Relaxed structures from a DFT study of interstitial H in amorphous In-Ga-Zn oxide (In:Ga:Zn = 2:1:1)

They can include metastable forms and reference structures, such as a clean host or a free molecule. Learned potentials proposed many of the starting structures, and made any amorphous part.

A periodic cell (Ga18HIn36O99Zn18, charge +1), relaxed in r2SCAN:
172
Lattice="13.1901 0 0 0 13.1901 0 0 0 13.1901" pbc="T T T"
O 1.972 1.396 0.104
O 6.486 4.112 0.148
O 13.032 12.954 0.066
In 7.031 2.092 0.208
O 10.998 1.712 0.341
O 4.385 6.511 0.255
O 1.277 10.344 0.317
O 10.17 11.429 0.439
O 2.836 4.303 0.475
Ga 9.309 4.885 0.546
In 5.693 11.578 0.601
O 11.125 4.962 0.707
In 9.851 9.385 0.694
Zn 4.72 4.519 0.838
O 4.759 2.312 1.028
Zn 7.108 7.296 1.003
O 11.845 8.795 1.104
O 4.211 10.145 1.119
Ga 1.94 2.935 1.196
O 8.693 3.212 1.236
O 0.116 3.277 1.18
H 10.076 12.05 1.214
O 1.959 7.162 1.431
Zn 12.42 1.567 1.638
In 3.875 8.142 1.572
In 0.597 11.837 1.697
O 8.256 5.825 1.861
Zn 9.821 1.802 1.953
O 8.507 8.518 1.963
O 4.463 12.848 2.023
O 7.109 1.096 2.12
O 7.162 11.318 2.105
Ga 5.259 1.259 2.43
O 5.84 7.902 2.49
In 11.965 4.562 2.585
O 9.781 13.09 2.557
In 7.433 4.047 2.748
Zn 6.918 9.54 2.834
O 13.147 0.346 2.911
O 2.458 2.478 2.883
O 5.471 4.674 2.856
O 12.242 10.921 2.859
Ga 7.97 12.791 2.858
O 11.198 2.675 3.049
Ga 12.066 9.103 2.973
O 2.006 11.27 3.04
Ga 3.596 12.054 3.43
In 1.68 6.721 3.456
In 9.101 7.01 3.454
O 3.145 8.278 3.541
O 0.498 4.968 3.67
O 10.785 5.848 3.758
O 0.01 7.985 3.839
Zn 1.36 1.315 3.972
In 3.793 3.619 4.007
In 5.271 6.531 3.988
O 10.517 8.593 4.003
In 11.442 12.604 3.951
O 5.162 1.993 4.062
O 4.719 10.808 4.219
O 8.307 2.993 4.275
O 3.371 5.622 4.304
O 2.725 0.005 4.714
O 7.421 9.793 4.694
O 7.587 12.983 4.66
Zn 10.225 2.777 4.765
O 7.403 6.617 4.779
Zn 1.309 11.637 4.835
Ga 3.722 9.349 4.879
Zn 9.347 9.731 5.084
In 11.863 7.081 5.217
In 6.788 1.968 5.342
O 10.333 11.328 5.296
O 10.682 0.908 5.386
O 0.632 2.112 5.549
In 0.335 4.135 5.603
O 4.809 7.925 5.575
In 6.24 11.458 5.556
O 12.913 12.273 5.648
O 2.348 10.24 5.72
O 3.18 2.988 5.943
O 11.478 3.678 5.984
O 5.985 3.879 6.138
In 6.919 8.412 6.241
In 9.18 12.916 6.24
O 5.291 0.083 6.31
O 0.266 6.091 6.308
Zn 12.387 1.14 6.371
Zn 7.364 5.299 6.446
In 3.338 0.902 6.556
O 10.41 6.469 6.609
O 12.125 8.715 6.792
In 11.895 10.815 6.795
O 8.867 9.072 6.936
O 7.84 1.313 7.025
O 5.549 9.992 6.995
Ga 4.413 3.74 7.106
O 8.772 4.152 7.073
Ga 10.52 4.729 7.137
O 7.666 11.759 7.202
O 6.51 6.794 7.51
In 4.254 7.208 7.484
Zn 0.524 7.568 7.525
In 2.144 10.5 7.705
Zn 10.256 7.933 7.785
O 2.349 8.247 7.796
O 10.434 11.966 7.928
O 3.908 5.232 8.035
O 2.478 12.729 7.982
In 6.381 0.05 8.071
O 4.472 2.151 8.097
O 12.656 1.124 8.267
O 0.154 10.923 8.414
In 8.233 2.715 8.533
In 8.752 10.469 8.565
O 11.24 4.472 8.843
Zn 0.61 12.936 8.826
O 9.969 1.677 8.987
In 5.312 10.074 9.068
Zn 7.097 7.279 9.336
O 4.613 8.15 9.305
O 10.579 9.32 9.277
Ga 10.097 13.096 9.355
In 11.87 2.564 9.514
O 9.062 7.023 9.469
O 0.356 7.877 9.531
O 3.094 10.419 9.54
O 7.258 9.335 9.617
O 5.436 12.106 9.597
O 6.696 1.409 9.663
Zn 12.529 9.639 9.682
O 8.582 12.171 9.84
Ga 4.969 2.185 9.871
O 8.062 4.213 9.855
Zn 4.239 5.292 9.954
In 2.55 8.304 10.058
In 3.274 12.443 10.159
In 9.867 5.174 10.352
Ga 10.03 8.129 10.623
O 5.109 3.764 10.698
O 5.91 6.404 10.657
O 1.208 12.807 10.667
O 3.76 1.187 10.779
O 10.982 0.185 10.975
O 3.122 6.46 10.975
Ga 13.019 6.766 10.967
O 11.213 6.781 11.06
In 7.11 12.888 11.125
O 13.133 2.277 11.235
O 10.67 3.319 11.275
In 6.874 4.755 11.431
Zn 7.37 9.407 11.619
O 12.222 10.013 11.622
O 0.437 5.211 11.713
Ga 10.138 1.641 11.944
Ga 4.867 7.44 11.875
O 3.562 8.906 11.877
Ga 0.788 0.831 11.96
O 8.379 1.259 12.028
O 9.254 8.993 11.993
O 0.843 7.813 12.121
O 8.745 5.541 12.161
O 6.88 11.127 12.188
In 11.632 11.88 12.207
O 3.625 11.998 12.295
In 12.348 3.787 12.55
O 6.378 8.195 12.704
O 5.939 0.373 12.755
In 3.919 0.908 12.846
In 2.135 6.082 12.841
Ga 3.041 10.366 12.882
Ga 13.181 9.123 13.001

A periodic cell (Ga18HIn36O99Zn18, charge +1), relaxed in HSE06:
172
Lattice="13.1901 0 0 0 13.1901 0 0 0 13.1901" pbc="T T T"
O 2.001 1.423 0.072
O 6.471 4.089 0.093
O 13.09 12.935 0.057
In 7.028 2.087 0.2
O 4.384 6.528 0.251
O 1.292 10.342 0.345
O 10.911 1.468 0.377
O 2.828 4.318 0.468
Ga 9.299 4.865 0.537
O 10.164 11.407 0.498
In 5.698 11.571 0.605
O 11.118 4.926 0.695
In 9.854 9.365 0.694
Zn 4.722 4.513 0.823
O 4.772 2.296 1.026
Zn 7.1 7.297 1.005
O 0.1 3.257 1.141
O 11.838 8.815 1.116
O 4.229 10.123 1.091
Ga 1.934 2.944 1.177
O 8.674 3.205 1.235
H 10.052 12.025 1.27
O 1.984 7.147 1.437
Zn 12.383 1.57 1.627
In 3.873 8.142 1.587
In 0.605 11.839 1.714
O 8.263 5.809 1.861
Zn 9.774 1.756 1.966
O 8.515 8.501 1.959
O 4.488 12.842 2.045
O 7.136 1.073 2.103
O 7.147 11.302 2.109
Ga 5.293 1.25 2.422
O 5.83 7.892 2.496
In 11.94 4.564 2.575
O 9.77 13.039 2.607
In 7.446 4.046 2.758
Zn 6.931 9.524 2.841
O 13.133 0.351 2.908
O 2.444 2.505 2.868
O 5.495 4.669 2.852
O 12.271 10.915 2.884
Ga 7.96 12.76 2.871
O 11.164 2.686 3.017
Ga 12.064 9.102 2.983
O 2.02 11.308 3.047
In 1.675 6.718 3.443
In 9.101 7.004 3.445
O 3.123 8.29 3.541
Ga 3.605 12.079 3.454
O 0.465 4.983 3.653
O 10.782 5.86 3.749
O 0.001 7.969 3.836
Zn 1.358 1.335 3.97
O 5.196 2.004 4.044
In 3.802 3.607 3.988
In 5.277 6.522 3.983
O 10.51 8.588 4.003
In 11.453 12.59 3.963
O 4.708 10.821 4.249
O 8.297 2.987 4.277
O 3.382 5.613 4.251
O 2.731 0.028 4.728
O 7.426 9.787 4.7
O 7.577 12.966 4.666
Zn 10.229 2.763 4.757
O 7.403 6.619 4.767
Zn 1.321 11.646 4.846
Ga 3.711 9.352 4.876
Zn 9.355 9.729 5.102
In 11.858 7.084 5.217
O 10.345 11.324 5.314
O 10.686 0.897 5.387
In 6.789 1.977 5.356
O 0.606 2.16 5.523
In 0.289 4.162 5.581
O 4.8 7.921 5.564
In 6.245 11.452 5.562
O 2.353 10.247 5.738
O 12.915 12.271 5.656
O 3.209 2.969 5.911
O 11.454 3.695 5.98
O 5.987 3.867 6.159
In 6.918 8.412 6.232
In 9.184 12.909 6.225
O 5.313 0.081 6.335
O 0.258 6.098 6.304
Zn 12.396 1.157 6.37
Zn 7.352 5.298 6.457
In 3.371 0.899 6.565
O 10.443 6.467 6.632
O 12.12 8.736 6.789
In 11.9 10.83 6.81
O 8.857 9.067 6.947
O 7.858 1.309 7.017
O 5.576 9.985 6.99
Ga 4.397 3.745 7.095
O 8.764 4.162 7.1
Ga 10.511 4.727 7.155
O 7.685 11.752 7.189
O 6.508 6.809 7.497
In 4.251 7.219 7.467
Zn 0.518 7.587 7.528
In 2.135 10.514 7.712
Zn 10.261 7.945 7.785
O 2.35 8.255 7.796
O 10.427 11.96 7.941
O 3.902 5.252 8.005
O 2.493 12.731 7.97
In 6.423 0.025 8.074
O 4.422 2.171 8.095
O 12.669 1.151 8.267
O 0.157 10.935 8.417
In 8.245 2.704 8.533
In 8.75 10.466 8.564
Zn 0.636 12.966 8.815
O 11.218 4.438 8.863
O 9.968 1.668 9.009
In 5.322 10.075 9.049
Zn 7.087 7.293 9.33
O 4.621 8.158 9.274
O 10.571 9.315 9.296
Ga 10.077 13.086 9.365
In 11.859 2.546 9.532
O 9.051 7.005 9.483
O 3.115 10.429 9.518
O 6.687 1.408 9.629
O 0.374 7.919 9.556
O 7.258 9.348 9.619
O 5.448 12.096 9.584
Zn 12.519 9.68 9.719
Ga 4.969 2.188 9.845
O 8.543 12.182 9.815
O 8.083 4.174 9.876
Zn 4.22 5.308 9.935
In 2.575 8.313 10.03
In 3.297 12.441 10.157
In 9.861 5.16 10.363
O 5.113 3.779 10.637
Ga 10.018 8.111 10.623
O 1.256 12.849 10.644
O 5.9 6.412 10.656
O 3.809 1.168 10.781
O 10.949 0.167 10.983
O 3.108 6.479 10.966
O 11.219 6.771 11.034
Ga 13.025 6.799 10.974
In 7.098 12.893 11.127
O 13.119 2.27 11.246
O 10.684 3.308 11.33
In 6.865 4.757 11.4
Zn 7.381 9.423 11.628
O 0.462 5.236 11.688
O 12.221 10.088 11.656
Ga 4.87 7.452 11.879
O 3.555 8.912 11.852
Ga 0.811 0.834 11.954
O 8.349 1.287 11.992
Ga 10.119 1.633 11.959
O 9.262 8.974 12.002
O 8.738 5.523 12.157
O 0.801 7.814 12.174
O 6.888 11.143 12.197
In 11.594 11.937 12.286
O 3.623 11.996 12.294
In 12.389 3.834 12.517
O 6.386 8.192 12.693
O 5.942 0.362 12.767
In 3.933 0.901 12.841
In 2.148 6.104 12.837
Ga 3.042 10.363 12.877
Ga 13.169 9.163 13.008

A periodic cell (Ga18In36O99Zn18), relaxed in r2SCAN:
171
Lattice="13.1901 0 0 0 13.1901 0 0 0 13.1901" pbc="T T T"
O 12.987 12.92 0.044
O 1.955 1.358 0.105
O 6.487 4.092 0.141
In 7.046 2.076 0.205
O 4.379 6.49 0.241
O 11.029 1.804 0.329
O 1.278 10.324 0.324
O 2.84 4.272 0.429
O 10.013 11.463 0.427
Ga 9.326 4.892 0.535
In 5.695 11.564 0.596
O 11.14 4.978 0.692
In 9.805 9.501 0.691
Zn 4.716 4.499 0.819
O 4.744 2.301 1.021
Zn 7.131 7.318 0.989
O 11.826 8.817 1.098
O 4.212 10.128 1.115
Ga 1.949 2.913 1.177
O 8.706 3.22 1.223
O 0.134 3.288 1.179
O 1.981 7.12 1.44
In 3.881 8.123 1.565
Zn 12.421 1.581 1.651
In 0.568 11.832 1.675
O 8.262 5.828 1.843
Zn 9.841 1.831 1.958
O 8.502 8.523 1.962
O 4.455 12.843 2.009
O 7.104 1.103 2.118
O 7.142 11.331 2.121
Ga 5.258 1.25 2.42
O 5.839 7.896 2.487
In 11.984 4.587 2.571
In 7.438 4.048 2.726
O 9.765 0.073 2.751
O 5.472 4.664 2.844
Zn 6.927 9.54 2.828
Ga 8.002 12.795 2.841
O 13.147 0.349 2.906
O 2.458 2.483 2.876
O 12.286 10.915 2.92
Ga 12.059 9.101 2.951
O 2.002 11.281 3.01
O 11.233 2.709 3.052
In 9.109 7.024 3.429
Ga 3.589 12.054 3.42
In 1.685 6.724 3.467
O 3.138 8.284 3.533
O 0.514 4.968 3.669
O 10.792 5.864 3.741
O 0.004 7.978 3.824
In 11.424 12.612 3.938
Zn 1.358 1.314 3.961
In 3.798 3.615 4.003
In 5.285 6.522 3.984
O 10.518 8.598 4.009
O 5.154 1.979 4.056
O 4.712 10.81 4.216
O 8.313 3.017 4.269
O 3.385 5.62 4.311
O 2.716 0.001 4.703
O 7.42 9.792 4.693
O 7.564 12.981 4.656
Zn 10.239 2.757 4.752
O 7.41 6.617 4.769
Zn 1.282 11.619 4.795
Ga 3.72 9.35 4.87
Zn 9.348 9.733 5.084
In 11.861 7.091 5.212
In 6.801 1.963 5.308
O 10.329 11.331 5.302
O 10.697 0.92 5.433
O 0.644 2.114 5.548
In 6.242 11.459 5.548
In 0.33 4.136 5.596
O 4.811 7.925 5.564
O 12.915 12.279 5.648
O 2.336 10.236 5.703
O 3.191 2.982 5.943
O 11.479 3.7 5.957
O 5.986 3.882 6.108
In 6.922 8.411 6.236
In 9.177 12.923 6.234
O 5.273 0.065 6.308
O 0.272 6.099 6.3
Zn 12.415 1.113 6.373
Zn 7.372 5.294 6.426
In 3.331 0.895 6.543
O 10.412 6.472 6.604
O 12.124 8.716 6.792
In 11.897 10.818 6.789
O 8.866 9.069 6.935
O 7.823 1.319 7.011
O 5.552 9.989 6.99
Ga 4.431 3.732 7.098
O 8.775 4.152 7.068
Ga 10.523 4.728 7.123
O 7.669 11.766 7.21
O 6.51 6.787 7.498
In 4.255 7.203 7.472
Zn 0.519 7.576 7.526
In 2.15 10.505 7.689
Zn 10.249 7.925 7.794
O 2.354 8.245 7.78
O 10.439 11.954 7.935
O 3.918 5.225 8.026
O 2.487 12.724 7.972
In 6.369 0.057 8.06
O 4.498 2.145 8.093
O 12.688 1.122 8.267
O 0.162 10.916 8.405
In 8.248 2.703 8.523
In 8.76 10.467 8.566
O 11.246 4.45 8.821
Zn 0.618 12.921 8.836
O 9.98 1.653 8.95
In 5.321 10.068 9.066
Zn 7.102 7.269 9.327
O 4.616 8.141 9.295
O 10.573 9.306 9.288
O 9.065 7.004 9.445
Ga 10.117 13.082 9.371
In 11.876 2.544 9.512
O 0.37 7.881 9.537
O 3.106 10.414 9.523
O 7.262 9.324 9.606
O 5.442 12.103 9.584
O 6.713 1.397 9.662
Zn 12.528 9.659 9.7
O 8.056 4.205 9.837
Ga 4.989 2.179 9.87
Zn 4.246 5.293 9.946
O 8.61 12.148 9.868
In 2.551 8.304 10.044
In 3.293 12.436 10.156
In 9.872 5.154 10.328
Ga 10.024 8.104 10.627
O 5.116 3.763 10.687
O 5.916 6.4 10.656
O 1.249 12.806 10.656
O 3.789 1.178 10.779
O 11.012 0.195 10.976
O 3.117 6.456 10.963
O 11.22 6.752 11.017
Ga 13.024 6.759 10.97
In 7.125 12.874 11.129
O 13.146 2.26 11.231
O 10.673 3.307 11.247
In 6.881 4.745 11.426
Zn 7.381 9.385 11.618
O 12.231 10.037 11.605
O 0.436 5.194 11.702
Ga 10.154 1.63 11.945
Ga 4.858 7.432 11.87
O 3.549 8.897 11.868
Ga 0.748 0.781 11.964
O 8.391 1.263 12.015
O 9.203 8.839 12.031
O 8.753 5.513 12.141
O 0.821 7.797 12.148
O 6.814 11.096 12.141
In 11.457 11.849 12.307
O 3.632 11.982 12.294
In 12.346 3.761 12.548
O 6.348 8.2 12.71
O 5.946 0.364 12.755
In 3.912 0.888 12.846
In 2.127 6.066 12.835
Ga 3.033 10.355 12.886
Ga 13.149 9.139 12.984

A periodic cell (Ga18In36O99Zn18), relaxed in HSE06:
171
Lattice="13.1901 0 0 0 13.1901 0 0 0 13.1901" pbc="T T T"
O 13.02 12.902 0.038
O 1.974 1.379 0.084
O 6.468 4.063 0.078
In 7.044 2.073 0.203
O 4.378 6.507 0.242
O 11.004 1.742 0.347
O 1.288 10.323 0.343
O 2.842 4.285 0.425
O 10.036 11.427 0.443
Ga 9.307 4.877 0.532
In 5.701 11.566 0.605
O 11.123 4.952 0.687
In 9.819 9.475 0.68
Zn 4.724 4.498 0.809
O 4.744 2.284 1.02
Zn 7.12 7.322 0.99
O 11.828 8.825 1.11
O 4.229 10.111 1.087
Ga 1.951 2.923 1.165
O 8.677 3.221 1.237
O 0.132 3.29 1.164
O 2.001 7.113 1.441
In 3.88 8.126 1.574
Zn 12.409 1.607 1.675
In 0.57 11.836 1.689
O 8.261 5.818 1.847
Zn 9.823 1.819 1.96
O 8.512 8.511 1.951
O 4.476 12.836 2.032
O 7.118 1.083 2.1
O 7.139 11.327 2.124
Ga 5.281 1.244 2.413
O 5.831 7.895 2.491
In 11.96 4.605 2.564
O 9.766 0.061 2.778
In 7.452 4.054 2.755
O 5.496 4.664 2.843
Zn 6.95 9.533 2.829
Ga 8.005 12.784 2.846
O 13.141 0.353 2.911
O 2.452 2.507 2.868
O 12.302 10.916 2.933
O 11.211 2.735 3.04
Ga 12.057 9.105 2.961
O 2.01 11.319 3.015
In 9.107 7.025 3.421
Ga 3.594 12.075 3.441
In 1.68 6.727 3.45
O 3.124 8.293 3.531
O 0.481 4.997 3.659
O 10.788 5.886 3.735
O 13.188 7.975 3.826
In 11.432 12.604 3.946
Zn 1.366 1.333 3.97
O 5.186 1.993 4.039
In 3.807 3.607 3.993
In 5.287 6.521 3.974
O 10.511 8.599 4.006
O 4.701 10.824 4.243
O 8.302 3.007 4.283
O 3.395 5.615 4.261
O 2.725 0.018 4.722
O 7.424 9.786 4.696
O 7.564 12.966 4.658
Zn 10.239 2.744 4.755
O 7.406 6.618 4.755
Zn 1.294 11.625 4.807
Ga 3.711 9.353 4.867
Zn 9.354 9.736 5.1
In 11.858 7.102 5.213
In 6.796 1.964 5.328
O 10.339 11.332 5.315
O 10.702 0.91 5.439
O 0.618 2.162 5.525
In 6.249 11.457 5.548
In 0.283 4.163 5.574
O 4.798 7.922 5.557
O 2.342 10.242 5.721
O 12.915 12.274 5.653
O 3.218 2.957 5.917
O 11.456 3.713 5.958
O 5.989 3.864 6.136
In 6.916 8.412 6.226
In 9.18 12.917 6.219
O 5.303 0.066 6.331
O 0.255 6.103 6.301
Zn 12.425 1.13 6.374
Zn 7.356 5.291 6.437
In 3.369 0.887 6.558
O 10.437 6.473 6.618
O 12.122 8.737 6.79
In 11.901 10.831 6.802
O 8.853 9.066 6.942
O 7.84 1.311 7.009
O 5.579 9.986 6.982
Ga 4.413 3.731 7.093
O 8.768 4.162 7.091
Ga 10.513 4.732 7.136
O 7.69 11.757 7.194
O 6.506 6.802 7.484
In 4.25 7.209 7.457
Zn 0.514 7.582 7.532
In 2.139 10.514 7.697
Zn 10.239 7.929 7.794
O 2.352 8.249 7.782
O 3.908 5.24 7.997
O 10.435 11.943 7.951
O 2.497 12.723 7.965
In 6.414 0.026 8.069
O 4.453 2.155 8.093
O 12.699 1.146 8.269
O 0.162 10.921 8.408
In 8.263 2.692 8.518
In 8.757 10.462 8.562
O 11.227 4.428 8.833
Zn 0.64 12.947 8.831
O 9.98 1.643 8.977
In 5.324 10.067 9.043
Zn 7.087 7.281 9.32
O 4.618 8.147 9.266
O 10.561 9.296 9.3
Ga 10.1 13.07 9.381
In 11.869 2.538 9.521
O 9.049 6.985 9.455
O 3.118 10.418 9.504
O 6.705 1.387 9.641
O 0.387 7.892 9.56
O 7.258 9.336 9.605
O 5.446 12.088 9.57
Zn 12.521 9.665 9.715
Ga 4.989 2.172 9.848
O 8.57 12.159 9.839
O 8.075 4.163 9.855
Zn 4.221 5.299 9.929
In 2.57 8.304 10.023
In 3.305 12.429 10.156
In 9.866 5.139 10.339
O 5.119 3.771 10.625
Ga 10.008 8.082 10.624
O 1.276 12.834 10.645
O 5.902 6.403 10.651
O 3.823 1.158 10.779
O 10.981 0.166 10.992
O 3.105 6.465 10.961
O 11.219 6.742 10.992
Ga 13.023 6.765 10.982
In 7.122 12.878 11.138
O 13.126 2.248 11.239
O 10.682 3.297 11.269
In 6.869 4.744 11.391
Zn 7.385 9.402 11.624
O 12.246 10.063 11.623
O 0.437 5.197 11.704
O 3.538 8.9 11.848
Ga 4.855 7.436 11.872
Ga 0.761 0.784 11.965
O 8.383 1.264 12.017
Ga 10.15 1.621 11.952
O 9.207 8.831 12.029
O 8.741 5.492 12.137
O 0.788 7.779 12.191
O 6.824 11.114 12.158
In 11.465 11.86 12.338
O 3.623 11.983 12.293
In 12.356 3.768 12.541
O 6.354 8.194 12.693
O 5.946 0.36 12.761
In 3.92 0.885 12.838
In 2.13 6.073 12.834
Ga 3.035 10.353 12.88
Ga 13.152 9.152 12.996

A periodic cell (Ga18HIn36O99Zn18, charge +1), relaxed in r2SCAN:
172
Lattice="13.1901 0 0 0 13.1901 0 0 0 13.1901" pbc="T T T"
O 6.453 4.157 0.046
O 1.99 1.429 0.102
O 13.033 13.007 0.07
O 4.38 6.551 0.247
In 7.028 2.177 0.282
O 1.291 10.38 0.308
O 10.899 1.703 0.39
O 10.186 11.485 0.437
O 2.838 4.337 0.502
Ga 9.265 4.875 0.535
In 5.716 11.608 0.597
O 11.091 4.949 0.711
In 9.856 9.447 0.686
Zn 4.741 4.536 0.844
Zn 7.118 7.343 0.974
O 4.786 2.344 1.057
O 11.847 8.828 1.098
O 4.226 10.169 1.105
Ga 1.924 2.964 1.195
O 0.095 3.278 1.168
H 10.097 12.105 1.216
O 8.608 3.3 1.374
O 1.962 7.196 1.435
Zn 12.366 1.573 1.631
In 3.88 8.173 1.571
In 0.604 11.87 1.691
O 8.269 5.914 1.778
Zn 9.743 1.859 2.026
O 8.519 8.586 1.963
O 4.468 12.878 2.012
O 7.126 1.053 2.116
O 7.166 11.308 2.112
Ga 5.297 1.274 2.446
O 5.849 7.92 2.485
In 11.961 4.554 2.582
O 9.794 13.1 2.58
O 5.457 4.674 2.835
O 13.147 0.37 2.905
O 2.441 2.501 2.877
Zn 6.908 9.549 2.85
O 12.257 10.94 2.857
Ga 7.99 12.774 2.855
In 7.507 4.302 3.022
Ga 12.079 9.124 2.968
O 2.014 11.295 3.03
O 11.196 2.678 3.075
In 9.15 7.046 3.373
Ga 3.598 12.09 3.414
In 1.687 6.733 3.457
O 3.166 8.289 3.548
O 0.507 4.973 3.657
O 10.796 5.857 3.746
O 0.017 8 3.835
Zn 1.359 1.33 3.968
In 3.803 3.636 3.966
In 5.267 6.542 3.967
O 10.528 8.607 4.004
In 11.455 12.618 3.956
O 5.155 1.988 4.081
O 4.731 10.84 4.197
O 8.328 2.915 4.299
O 3.375 5.645 4.323
O 7.444 6.161 4.496
O 2.737 0.023 4.716
O 7.405 9.748 4.728
O 7.595 12.963 4.656
Zn 10.239 2.778 4.811
Zn 1.318 11.657 4.828
Ga 3.74 9.382 4.864
Zn 9.343 9.726 5.096
In 11.873 7.085 5.21
O 10.345 11.318 5.298
O 10.702 0.905 5.404
In 6.782 1.931 5.363
In 6.221 11.513 5.537
O 0.665 2.108 5.572
In 0.386 4.142 5.594
O 4.877 7.974 5.556
O 12.924 12.28 5.65
O 2.364 10.261 5.707
O 3.177 3.04 5.901
O 11.53 3.685 5.993
O 6.031 3.829 6.218
In 9.193 12.904 6.231
O 5.323 0.14 6.341
O 0.291 6.108 6.29
Zn 12.399 1.164 6.383
Zn 7.406 5.285 6.395
In 6.869 8.594 6.413
In 3.338 0.941 6.553
O 10.428 6.481 6.611
O 12.119 8.725 6.798
In 11.904 10.827 6.797
O 7.878 1.28 7.034
O 8.826 4.141 7.019
O 8.882 9.096 6.962
O 5.461 10.1 7.022
Ga 4.402 3.763 7.088
Ga 10.56 4.739 7.134
O 7.675 11.715 7.166
O 6.569 6.818 7.436
In 4.224 7.232 7.427
Zn 0.519 7.588 7.517
In 2.162 10.534 7.692
Zn 10.267 7.941 7.796
O 2.342 8.277 7.773
O 10.437 11.984 7.945
O 3.904 5.276 7.991
O 2.479 12.748 7.979
In 6.447 0.011 8.1
O 4.348 2.191 8.096
O 12.636 1.128 8.284
O 0.167 10.94 8.409
In 8.221 2.747 8.49
In 8.786 10.506 8.592
O 11.273 4.506 8.847
Zn 0.612 12.951 8.821
O 9.968 1.738 8.985
In 5.285 10.11 9.119
O 4.618 8.166 9.24
Zn 7.114 7.278 9.311
O 10.591 9.355 9.291
Ga 10.083 13.159 9.338
In 11.874 2.59 9.523
O 9.081 7.062 9.459
O 0.365 7.903 9.528
O 3.084 10.446 9.543
O 6.664 1.46 9.625
O 7.254 9.364 9.588
O 5.427 12.139 9.622
Zn 12.544 9.67 9.689
Ga 4.931 2.208 9.836
O 8.059 4.3 9.75
O 8.507 12.285 9.761
Zn 4.23 5.35 9.914
In 2.556 8.328 10.039
In 3.267 12.48 10.164
In 9.877 5.195 10.335
O 5.096 3.81 10.602
O 5.916 6.449 10.636
Ga 10.043 8.155 10.631
O 1.2 12.836 10.67
O 3.76 1.217 10.799
O 10.927 0.212 10.983
O 3.122 6.495 10.964
Ga 13.031 6.8 10.972
O 11.224 6.808 11.063
In 7.105 12.979 11.147
O 13.13 2.307 11.249
O 10.675 3.341 11.277
In 6.871 4.754 11.35
Zn 7.374 9.455 11.602
O 12.23 10.055 11.624
O 0.448 5.247 11.722
O 3.594 8.948 11.839
Ga 4.88 7.467 11.872
Ga 0.807 0.871 11.963
O 8.334 1.384 12.016
Ga 10.109 1.679 11.961
O 9.256 9.03 11.987
O 8.749 5.508 12.12
O 0.857 7.851 12.122
O 6.921 11.184 12.18
In 11.647 11.93 12.2
O 3.633 12.029 12.291
In 12.342 3.835 12.546
O 6.38 8.248 12.691
O 5.951 0.414 12.789
In 2.152 6.111 12.845
In 3.94 0.94 12.868
Ga 3.057 10.393 12.867
Ga -0.001 9.159 13
